Relaxed structures from a DFT study of Co on Ag's site at the coherent twin boundary on (111) in Ag (Fm-3m)

They can include metastable forms and reference structures, such as a clean host or a free molecule. Learned potentials proposed many of the starting structures, and made any amorphous part.

A guest at one site (Ag167Co, net moment 2 μB), relaxed in r2SCAN:
168
Lattice="8.7081 -5.0276 0 0 10.0552 0 0 0 33.2044" pbc="T T T"
Ag 2.903 0.023 0.025
Ag 1.472 2.502 0.025
Ag 4.334 2.502 0.025
Ag 5.805 -3.352 2.359
Ag 1.47 -0.806 2.359
Ag 4.336 -0.806 2.359
Ag 7.257 -0.838 2.359
Ag 0.037 1.676 2.359
Co 2.903 1.676 2.358
Ag 5.768 1.676 2.359
Ag 1.47 4.158 2.359
Ag 4.336 4.158 2.359
Ag 7.257 4.19 2.359
Ag 0 6.703 2.359
Ag 2.903 6.704 2.359
Ag 7.262 -4.186 4.722
Ag 5.799 -1.673 4.722
Ag 8.704 -1.674 4.725
Ag 1.472 0.85 4.692
Ag 4.334 0.85 4.692
Ag 7.251 0.841 4.722
Ag 2.903 3.328 4.692
Ag 5.809 3.354 4.725
Ag 1.451 5.859 4.722
Ag 4.354 5.859 4.722
Ag 0.006 8.382 4.722
Ag 2.903 8.375 4.725
Ag 7.255 -2.512 7.098
Ag 0.006 0.003 7.088
Ag 2.903 0.001 7.09
Ag 5.8 0.003 7.088
Ag 8.705 0.001 7.098
Ag 1.452 2.513 7.09
Ag 4.354 2.513 7.09
Ag 7.259 2.516 7.098
Ag 2.903 5.021 7.088
Ag 5.808 5.028 7.098
Ag 1.452 7.539 7.098
Ag 4.353 7.539 7.098
Ag 7.258 -4.19 9.471
Ag 2.903 -1.675 9.472
Ag 5.805 -1.675 9.471
Ag 1.452 0.838 9.469
Ag 4.354 0.838 9.469
Ag 7.256 0.838 9.471
Ag 0.001 3.351 9.472
Ag 2.903 3.351 9.469
Ag 5.805 3.351 9.472
Ag 1.452 5.865 9.471
Ag 4.353 5.865 9.471
Ag 0 8.38 9.471
Ag 5.805 -3.352 11.844
Ag 1.451 -0.838 11.843
Ag 4.354 -0.838 11.843
Ag 7.257 -0.838 11.843
Ag 0 1.676 11.843
Ag 2.903 1.676 11.843
Ag 5.805 1.676 11.843
Ag 1.452 4.19 11.843
Ag 4.354 4.19 11.843
Ag 7.256 4.189 11.843
Ag 0 6.703 11.844
Ag 2.903 6.704 11.843
Ag 4.354 -2.514 14.216
Ag 7.257 -2.514 14.216
Ag 0 0 14.216
Ag 2.903 0 14.216
Ag 5.805 0 14.216
Ag 1.451 2.514 14.216
Ag 4.354 2.514 14.216
Ag 7.257 2.514 14.216
Ag 0 5.027 14.216
Ag 2.903 5.028 14.216
Ag 5.805 5.027 14.216
Ag 1.451 7.542 14.216
Ag 7.257 -4.19 16.588
Ag 2.903 -1.676 16.589
Ag 5.805 -1.676 16.588
Ag 1.451 0.838 16.588
Ag 4.354 0.838 16.588
Ag 7.257 0.838 16.588
Ag 0 3.352 16.589
Ag 2.903 3.352 16.588
Ag 5.805 3.352 16.589
Ag 1.451 5.866 16.588
Ag 4.354 5.866 16.588
Ag 0 8.379 16.588
Ag 5.805 -3.352 18.961
Ag 1.451 -0.838 18.961
Ag 4.354 -0.838 18.961
Ag 7.257 -0.838 18.961
Ag 0 1.676 18.961
Ag 2.903 1.676 18.961
Ag 5.805 1.676 18.961
Ag 1.451 4.19 18.961
Ag 4.354 4.19 18.961
Ag 7.257 4.19 18.961
Ag 0 6.703 18.961
Ag 2.903 6.703 18.961
Ag 4.354 -2.514 21.334
Ag 7.257 -2.514 21.334
Ag 0 0 21.334
Ag 2.903 0 21.334
Ag 5.805 0 21.334
Ag 1.451 2.514 21.334
Ag 4.354 2.514 21.334
Ag 7.257 2.514 21.334
Ag 0 5.028 21.334
Ag 2.903 5.028 21.334
Ag 5.805 5.028 21.334
Ag 1.451 7.541 21.334
Ag 7.257 -4.19 23.71
Ag 2.903 -1.675 23.71
Ag 5.806 -1.676 23.71
Ag 1.451 0.838 23.711
Ag 4.354 0.838 23.711
Ag 7.257 0.838 23.71
Ag 0 3.352 23.71
Ag 2.903 3.352 23.711
Ag 5.805 3.352 23.71
Ag 1.452 5.866 23.71
Ag 4.354 5.866 23.71
Ag 0 8.38 23.71
Ag 4.354 -2.513 26.087
Ag 7.257 -2.514 26.087
Ag 0 0 26.088
Ag 2.903 0 26.088
Ag 5.806 0 26.088
Ag 1.452 2.514 26.088
Ag 4.354 2.514 26.088
Ag 7.256 2.513 26.087
Ag 0.001 5.027 26.087
Ag 2.903 5.028 26.088
Ag 5.805 5.027 26.087
Ag 1.451 7.542 26.087
Ag 5.805 -3.352 28.457
Ag 1.451 -0.837 28.461
Ag 4.354 -0.837 28.461
Ag 7.259 -0.839 28.459
Ag 0 1.675 28.461
Ag 2.903 1.676 28.463
Ag 5.805 1.675 28.461
Ag 1.452 4.19 28.461
Ag 4.353 4.19 28.461
Ag 7.255 4.188 28.459
Ag 0 6.703 28.457
Ag 2.903 6.706 28.459
Ag 2.903 -1.669 30.838
Ag 5.808 -1.677 30.828
Ag 1.452 0.838 30.837
Ag 4.354 0.838 30.837
Ag 7.259 0.836 30.828
Ag 0.006 3.348 30.838
Ag 5.799 3.348 30.838
Ag 2.903 3.351 30.837
Ag 8.705 3.351 30.828
Ag 1.452 5.869 30.828
Ag 4.353 5.869 30.828
Ag 7.255 5.863 30.828
Ag 4.354 -2.507 33.2
Ag 7.262 -2.517 33.2
Ag 5.809 -0.002 33.197
Ag 7.251 2.51 33.2
Ag 0.006 5.025 33.2
Ag 2.903 5.032 33.197
Ag 5.799 5.025 33.2
Ag 8.704 5.025 33.197
Ag 1.451 7.548 33.2

A guest at one site (Ag167Co, net moment 2 μB), relaxed in r2SCAN:
168
Lattice="8.7081 -5.0276 0 0 10.0552 0 0 0 33.2044" pbc="T T T"
Ag 7.257 -2.513 -0.002
Ag 0 0 -0.002
Ag 2.903 0 -0.002
Ag 1.451 2.514 -0.002
Ag 7.256 2.514 -0.002
Ag 5.805 5.027 -0.002
Ag 1.452 7.541 -0.002
Ag 5.811 -3.355 2.374
Ag 1.451 -0.838 2.371
Ag 4.357 -0.84 2.366
Ag 7.257 -0.835 2.366
Ag 0 1.676 2.371
Ag 2.897 1.673 2.374
Ag 5.802 1.675 2.366
Ag 1.451 4.193 2.366
Ag 4.352 4.188 2.366
Ag 7.257 4.19 2.371
Ag 0 6.71 2.374
Ag 2.906 6.702 2.366
Ag 2.909 -1.679 4.732
Ag 5.813 -1.679 4.739
Ag 4.347 0.833 4.739
Ag 7.256 0.846 4.739
Ag 2.895 3.348 4.739
Ag 5.799 3.348 4.732
Ag 0 3.359 4.732
Ag 1.452 5.874 4.739
Ag 4.361 5.86 4.739
Ag 7.277 -4.202 4.761
Ag 1.431 0.826 4.761
Ag 0 8.403 4.761
Ag 7.284 -2.554 7.104
Ag 4.356 -2.515 7.104
Co 0 0 7.104
Ag 2.854 -0.004 7.104
Ag 5.805 0 7.104
Ag 1.424 2.473 7.104
Ag 4.352 2.513 7.104
Ag 7.278 2.558 7.104
Ag 0 5.03 7.104
Ag 2.903 5.028 7.104
Ag 5.854 5.024 7.104
Ag 1.43 7.585 7.104
Ag 7.277 -4.202 9.448
Ag 1.431 0.826 9.448
Ag 0 8.403 9.448
Ag 2.909 -1.679 9.476
Ag 5.813 -1.679 9.469
Ag 4.347 0.833 9.469
Ag 7.256 0.846 9.469
Ag 2.895 3.348 9.469
Ag 5.799 3.348 9.476
Ag 0 3.359 9.476
Ag 1.452 5.874 9.469
Ag 4.361 5.86 9.469
Ag 5.811 -3.355 11.835
Ag 1.451 -0.838 11.837
Ag 4.357 -0.84 11.842
Ag 7.257 -0.835 11.842
Ag 0 1.676 11.837
Ag 2.897 1.673 11.835
Ag 5.802 1.675 11.842
Ag 1.451 4.193 11.842
Ag 4.352 4.188 11.842
Ag 7.257 4.19 11.837
Ag 0 6.71 11.835
Ag 2.906 6.702 11.842
Ag 4.356 -2.515 14.213
Ag 7.257 -2.513 14.21
Ag 0 0 14.21
Ag 2.903 0 14.21
Ag 5.805 0 14.215
Ag 1.451 2.514 14.21
Ag 4.353 2.513 14.213
Ag 7.256 2.514 14.21
Ag 0 5.029 14.213
Ag 2.903 5.028 14.215
Ag 5.805 5.027 14.21
Ag 1.452 7.541 14.21
Ag 7.257 -4.19 16.583
Ag 2.903 -1.676 16.584
Ag 5.806 -1.676 16.585
Ag 1.451 0.838 16.583
Ag 4.353 0.837 16.585
Ag 7.257 0.839 16.585
Ag 0 3.352 16.584
Ag 2.902 3.351 16.585
Ag 5.805 3.352 16.584
Ag 1.451 5.867 16.585
Ag 4.355 5.865 16.585
Ag 0 8.38 16.583
Ag 5.806 -3.352 18.957
Ag 1.451 -0.838 18.957
Ag 4.354 -0.838 18.957
Ag 7.257 -0.838 18.957
Ag 0 1.676 18.957
Ag 2.902 1.676 18.957
Ag 5.805 1.676 18.957
Ag 1.451 4.19 18.957
Ag 4.354 4.189 18.957
Ag 7.257 4.19 18.957
Ag 0 6.704 18.957
Ag 2.903 6.704 18.957
Ag 4.354 -2.514 21.33
Ag 7.257 -2.514 21.329
Ag 0 0 21.33
Ag 2.903 0 21.329
Ag 5.805 0 21.329
Ag 1.451 2.514 21.329
Ag 4.354 2.514 21.33
Ag 7.257 2.514 21.329
Ag 0 5.028 21.33
Ag 2.903 5.028 21.329
Ag 5.805 5.027 21.329
Ag 1.452 7.541 21.329
Ag 7.257 -4.19 23.706
Ag 2.902 -1.676 23.706
Ag 5.806 -1.676 23.706
Ag 1.451 0.838 23.706
Ag 4.354 0.838 23.706
Ag 7.257 0.838 23.706
Ag 0 3.351 23.706
Ag 2.902 3.352 23.706
Ag 5.806 3.352 23.706
Ag 1.452 5.866 23.706
Ag 4.354 5.865 23.706
Ag 0 8.379 23.706
Ag 4.354 -2.514 26.083
Ag 7.257 -2.514 26.083
Ag 0 0 26.083
Ag 2.903 0 26.083
Ag 5.805 0 26.084
Ag 1.451 2.514 26.083
Ag 4.354 2.514 26.083
Ag 7.257 2.514 26.083
Ag 0 5.028 26.083
Ag 2.903 5.028 26.084
Ag 5.805 5.027 26.083
Ag 1.452 7.541 26.083
Ag 5.806 -3.352 28.455
Ag 1.451 -0.838 28.456
Ag 4.354 -0.838 28.456
Ag 7.257 -0.838 28.456
Ag 0 1.676 28.456
Ag 2.902 1.676 28.455
Ag 5.805 1.676 28.456
Ag 1.451 4.19 28.456
Ag 4.354 4.189 28.456
Ag 7.257 4.19 28.456
Ag 0 6.704 28.455
Ag 2.903 6.704 28.456
Ag 7.257 -4.19 30.83
Ag 2.903 -1.676 30.829
Ag 5.806 -1.676 30.828
Ag 1.451 0.838 30.83
Ag 4.353 0.837 30.828
Ag 7.257 0.839 30.828
Ag 0 3.352 30.829
Ag 2.902 3.351 30.828
Ag 5.805 3.352 30.829
Ag 1.451 5.867 30.828
Ag 4.355 5.865 30.828
Ag 0 8.38 30.83
Ag 4.356 -2.515 33.199
Ag 5.805 0 33.198
Ag 4.353 2.513 33.199
Ag 0 5.029 33.199
Ag 2.903 5.028 33.198

A guest at one site (Ag167Co, net moment 2 μB), relaxed in r2SCAN:
168
Lattice="8.7081 -5.0276 0 0 10.0552 0 0 0 33.2044" pbc="T T T"
Ag 7.263 -2.518 0.005
Ag 0 0 0.004
Ag 2.902 0 0.004
Ag 1.451 2.513 0.004
Ag 4.347 2.51 0.005
Ag 1.451 7.549 0.005
Ag 5.811 -3.356 2.367
Ag 1.451 -0.814 2.397
Ag 4.359 -0.841 2.363
Ag 7.263 -0.841 2.367
Ag 0.02 1.664 2.397
Ag 2.882 1.664 2.397
Ag 5.8 1.672 2.367
Ag 1.451 4.195 2.363
Ag 4.348 4.187 2.367
Ag 7.252 4.187 2.363
Ag -0.001 6.711 2.367
Ag 2.903 6.711 2.367
Ag 7.294 -4.19 4.729
Ag 5.806 -1.676 4.729
Ag 2.885 -1.644 4.729
Co 1.451 0.838 4.73
Ag 4.317 0.837 4.729
Ag 7.257 0.838 4.729
Ag 0.019 3.32 4.729
Ag 2.884 3.32 4.729
Ag 5.805 3.351 4.729
Ag 1.451 5.866 4.729
Ag 4.354 5.866 4.729
Ag 0.018 8.412 4.729
Ag 4.349 -2.51 7.096
Ag 7.253 -2.512 7.099
Ag 0.02 0.011 7.068
Ag 2.883 0.011 7.068
Ag 5.8 0.003 7.096
Ag 1.451 2.491 7.068
Ag 4.358 2.516 7.099
Ag 7.262 2.517 7.096
Ag 0 5.021 7.096
Ag 2.902 5.021 7.096
Ag 5.811 5.031 7.096
Ag 1.451 7.537 7.099
Ag 7.261 -4.192 9.466
Ag 2.903 -1.671 9.466
Ag 5.806 -1.676 9.47
Ag 1.451 0.838 9.468
Ag 4.35 0.836 9.466
Ag 7.257 0.838 9.469
Ag 0.004 3.35 9.466
Ag 2.899 3.35 9.466
Ag 5.805 3.351 9.47
Ag 1.451 5.866 9.47
Ag 4.354 5.866 9.469
Ag 0 8.384 9.466
Ag 5.806 -3.352 11.84
Ag 1.451 -0.838 11.84
Ag 4.354 -0.838 11.841
Ag 7.258 -0.838 11.84
Ag 0 1.676 11.84
Ag 2.903 1.676 11.84
Ag 5.805 1.675 11.84
Ag 1.451 4.19 11.841
Ag 4.353 4.19 11.84
Ag 7.256 4.189 11.841
Ag 0 6.704 11.84
Ag 2.903 6.704 11.84
Ag 4.354 -2.514 14.213
Ag 7.257 -2.514 14.213
Ag 0 0 14.213
Ag 2.903 0 14.213
Ag 5.806 0 14.213
Ag 1.451 2.514 14.213
Ag 4.354 2.514 14.213
Ag 7.257 2.514 14.213
Ag 0 5.028 14.213
Ag 2.903 5.028 14.213
Ag 5.805 5.028 14.213
Ag 1.451 7.542 14.213
Ag 7.257 -4.19 16.586
Ag 2.903 -1.676 16.586
Ag 5.805 -1.676 16.586
Ag 1.451 0.838 16.586
Ag 4.354 0.838 16.586
Ag 7.257 0.838 16.586
Ag 0 3.352 16.586
Ag 2.903 3.352 16.586
Ag 5.805 3.352 16.586
Ag 1.451 5.866 16.586
Ag 4.354 5.866 16.586
Ag 0 8.379 16.586
Ag 5.805 -3.352 18.959
Ag 1.451 -0.838 18.959
Ag 4.354 -0.838 18.959
Ag 7.257 -0.838 18.959
Ag 0 1.676 18.959
Ag 2.903 1.676 18.959
Ag 5.805 1.676 18.959
Ag 1.451 4.19 18.959
Ag 4.354 4.19 18.959
Ag 7.257 4.19 18.959
Ag 0 6.704 18.959
Ag 2.903 6.704 18.959
Ag 4.354 -2.514 21.332
Ag 7.257 -2.514 21.332
Ag 0 0 21.332
Ag 2.903 0 21.332
Ag 5.805 0 21.332
Ag 1.451 2.514 21.332
Ag 4.354 2.514 21.332
Ag 7.257 2.514 21.332
Ag 0 5.028 21.332
Ag 2.903 5.028 21.332
Ag 5.805 5.028 21.332
Ag 1.451 7.542 21.332
Ag 7.257 -4.19 23.709
Ag 2.903 -1.676 23.709
Ag 5.806 -1.676 23.708
Ag 1.451 0.838 23.709
Ag 4.354 0.838 23.709
Ag 7.257 0.838 23.709
Ag 0 3.352 23.709
Ag 2.903 3.352 23.709
Ag 5.805 3.352 23.708
Ag 1.451 5.866 23.708
Ag 4.354 5.866 23.709
Ag 0 8.379 23.709
Ag 4.354 -2.514 26.085
Ag 7.257 -2.514 26.086
Ag 0 0 26.086
Ag 2.903 0 26.086
Ag 5.805 0 26.085
Ag 1.451 2.514 26.086
Ag 4.354 2.514 26.086
Ag 7.256 2.514 26.085
Ag 0 5.028 26.085
Ag 2.902 5.028 26.085
Ag 5.805 5.027 26.085
Ag 1.451 7.542 26.086
Ag 5.806 -3.352 28.457
Ag 1.451 -0.837 28.46
Ag 4.354 -0.838 28.459
Ag 7.258 -0.838 28.457
Ag 0 1.676 28.46
Ag 2.902 1.676 28.46
Ag 5.805 1.675 28.457
Ag 1.451 4.19 28.459
Ag 4.353 4.189 28.457
Ag 7.256 4.189 28.459
Ag 0 6.704 28.457
Ag 2.903 6.704 28.457
Ag 7.257 -4.19 30.833
Ag 2.903 -1.675 30.833
Ag 5.808 -1.677 30.83
Ag 1.451 0.838 30.835
Ag 4.354 0.837 30.833
Ag 7.257 0.838 30.828
Ag 0.001 3.352 30.833
Ag 2.902 3.352 30.833
Ag 5.803 3.35 30.83
Ag 1.451 5.868 30.83
Ag 4.354 5.866 30.828
Ag 0 8.38 30.833
Ag 4.357 -2.515 33.199
Ag 5.808 -0.002 33.199
Ag 7.253 2.513 33.199
Ag 0.001 5.031 33.199
Ag 2.902 5.031 33.199
Ag 5.803 5.025 33.199

A guest at one site (Ag167Co, net moment 2 μB), relaxed in r2SCAN:
168
Lattice="8.7081 -5.0276 0 0 10.0552 0 0 0 33.2044" pbc="T T T"
Ag 1.431 -0.826 2.321
Ag 0 1.652 2.321
Ag 7.277 4.201 2.321
Ag 5.801 -3.349 2.355
Ag 4.348 -0.834 2.351
Ag 7.256 -0.845 2.351
Ag 2.907 1.678 2.355
Ag 5.811 1.679 2.351
Ag 1.452 4.183 2.351
Ag 4.36 4.193 2.351
Ag 0 6.699 2.355
Ag 2.897 6.706 2.351
Ag 7.257 -4.19 4.714
Ag 2.896 -1.672 4.714
Ag 5.802 -1.675 4.723
Ag 1.451 0.838 4.714
Ag 4.356 0.84 4.723
Ag 7.258 0.835 4.723
Ag 0 3.344 4.714
Ag 2.906 3.353 4.723
Ag 5.812 3.355 4.714
Ag 1.451 5.862 4.723
Ag 4.352 5.868 4.723
Ag 0 8.38 4.714
Ag 4.352 -2.513 7.097
Ag 7.257 -2.514 7.095
Ag 0 0 7.093
Ag 2.902 0 7.095
Ag 5.805 0 7.099
Ag 1.452 2.513 7.095
Ag 4.356 2.515 7.097
Ag 7.257 2.514 7.095
Ag 0 5.025 7.097
Ag 2.903 5.028 7.099
Ag 5.806 5.028 7.095
Ag 1.451 7.542 7.095
Ag 7.257 -4.19 9.472
Ag 2.902 -1.676 9.473
Ag 5.806 -1.676 9.473
Ag 1.451 0.838 9.472
Ag 4.353 0.838 9.473
Ag 7.257 0.839 9.473
Ag 0 3.351 9.473
Ag 2.902 3.351 9.473
Ag 5.806 3.352 9.473
Ag 1.451 5.866 9.473
Ag 4.355 5.865 9.473
Ag 0 8.38 9.472
Ag 5.806 -3.352 11.846
Ag 1.451 -0.838 11.845
Ag 4.354 -0.838 11.845
Ag 7.257 -0.838 11.845
Ag 0 1.676 11.845
Ag 2.902 1.676 11.846
Ag 5.805 1.676 11.845
Ag 1.451 4.19 11.845
Ag 4.354 4.189 11.845
Ag 7.257 4.19 11.845
Ag 0 6.704 11.846
Ag 2.903 6.704 11.845
Ag 4.354 -2.514 14.218
Ag 7.257 -2.514 14.218
Ag 0 0 14.218
Ag 2.903 0 14.218
Ag 5.805 0 14.218
Ag 1.451 2.514 14.218
Ag 4.354 2.514 14.218
Ag 7.257 2.514 14.218
Ag 0 5.028 14.218
Ag 2.903 5.028 14.218
Ag 5.805 5.028 14.218
Ag 1.451 7.542 14.218
Ag 7.257 -4.19 16.59
Ag 2.903 -1.676 16.591
Ag 5.805 -1.676 16.59
Ag 1.451 0.838 16.59
Ag 4.354 0.838 16.59
Ag 7.257 0.838 16.59
Ag 0 3.352 16.591
Ag 2.903 3.352 16.59
Ag 5.806 3.352 16.591
Ag 1.451 5.866 16.59
Ag 4.354 5.865 16.59
Ag 0 8.379 16.59
Ag 5.805 -3.352 18.963
Ag 1.451 -0.838 18.963
Ag 4.354 -0.838 18.963
Ag 7.257 -0.838 18.963
Ag 0 1.676 18.963
Ag 2.903 1.676 18.963
Ag 5.805 1.676 18.963
Ag 1.451 4.19 18.963
Ag 4.354 4.19 18.963
Ag 7.257 4.19 18.963
Ag 0 6.703 18.963
Ag 2.903 6.704 18.963
Ag 4.354 -2.514 21.336
Ag 7.257 -2.514 21.336
Ag 0 0 21.337
Ag 2.902 0 21.336
Ag 5.805 0 21.335
Ag 1.451 2.514 21.336
Ag 4.354 2.514 21.336
Ag 7.257 2.514 21.336
Ag 0 5.028 21.336
Ag 2.903 5.028 21.335
Ag 5.806 5.028 21.336
Ag 1.451 7.542 21.336
Ag 7.257 -4.19 23.714
Ag 2.903 -1.676 23.713
Ag 5.806 -1.676 23.712
Ag 1.451 0.838 23.714
Ag 4.353 0.837 23.712
Ag 7.257 0.839 23.712
Ag 0 3.352 23.713
Ag 2.902 3.351 23.712
Ag 5.805 3.352 23.713
Ag 1.451 5.866 23.712
Ag 4.355 5.865 23.712
Ag 0 8.38 23.714
Ag 4.356 -2.515 26.088
Ag 7.257 -2.514 26.091
Ag 0 0 26.092
Ag 2.902 -0.001 26.091
Ag 5.805 0 26.086
Ag 1.451 2.514 26.091
Ag 4.352 2.513 26.088
Ag 7.256 2.514 26.091
Ag 0 5.03 26.088
Ag 2.903 5.028 26.086
Ag 5.806 5.027 26.091
Ag 1.452 7.542 26.091
Ag 5.812 -3.355 28.467
Ag 1.451 -0.838 28.466
Ag 4.356 -0.84 28.458
Ag 7.258 -0.835 28.458
Ag 0 1.675 28.466
Ag 2.896 1.672 28.467
Ag 5.802 1.675 28.458
Ag 1.451 4.193 28.458
Ag 4.352 4.187 28.458
Ag 7.257 4.19 28.466
Ag 0 6.711 28.467
Ag 2.906 6.703 28.458
Ag 2.907 -1.678 30.826
Ag 5.811 -1.679 30.83
Ag 4.348 0.834 30.83
Ag 7.256 0.845 30.83
Ag 2.897 3.349 30.83
Ag 5.801 3.349 30.826
Ag 0 3.356 30.826
Ag 1.452 5.872 30.83
Ag 4.36 5.862 30.83
Ag 7.277 -4.201 30.86
Ag 1.431 0.826 30.86
Ag 0 8.403 30.86
Ag 4.354 -2.514 33.193
Ag 7.275 -2.546 33.193
Co 0 0 33.192
Ag 2.866 0 33.193
Ag 5.805 0 33.193
Ag 1.433 2.482 33.193
Ag 4.354 2.514 33.193
Ag 7.275 2.546 33.193
Ag 0 5.028 33.193
Ag 2.903 5.028 33.193
Ag 5.842 5.028 33.193
Ag 1.433 7.573 33.193
